Relaxed crystal structures

KLi6IrO6 (R-3m), relaxed in r2SCAN:
{"group": "R-3m", "cell": {"a": 8.161, "c": 7.107}, "sites": [["K", "3a", 0, 0, 0], ["Li", "18g", 0.3393, 0, 0.5], ["Ir", "3b", 0, 0, 0.5], ["O", "18h", 0.1177, 0.8823, 0.6565]]}

Li4IrO5 (C2/c), relaxed in r2SCAN:
{"group": "C2/c", "cell": {"a": 5.047, "b": 14.38, "c": 5.735, "beta": 124.43}, "sites": [["Ir", "4e", 0, 0.1012, 0.25], ["Li", "4e", 0, 0.302, 0.25], ["Li", "4e", 0, 0.5002, 0.25], ["Li", "4e", 0, 0.7012, 0.25], ["Li", "4e", 0, 0.8973, 0.25], ["O", "4a", 0, 0, 0], ["O", "8f", 0.0031, 0.1919, 0.0149], ["O", "8f", 0.4578, 0.0992, 0.4789]]}

Li2IrO4 (P2/c), relaxed in r2SCAN:
{"group": "P2/c", "cell": {"a": 5.016, "b": 6.077, "c": 5.074, "beta": 110.12}, "sites": [["Ir", "2e", 0, 0.1475, 0.25], ["Li", "2f", 0.5, 0.4366, 0.25], ["Li", "2f", 0.5, 0.8672, 0.25], ["O", "4g", 0.2221, 0.094, 0.0081], ["O", "4g", 0.262, 0.3453, 0.4666]]}

Li2IrO4 (P2/c), relaxed in r2SCAN:
{"group": "P2/c", "cell": {"a": 5.337, "b": 5.894, "c": 5.232, "beta": 115.31}, "sites": [["Ir", "2e", 0, 0.1447, 0.25], ["Li", "4g", 0.3345, 0.6584, 0.3738], ["O", "4g", 0.2003, 0.103, 0.0205], ["O", "4g", 0.2551, 0.3573, 0.4759]]}
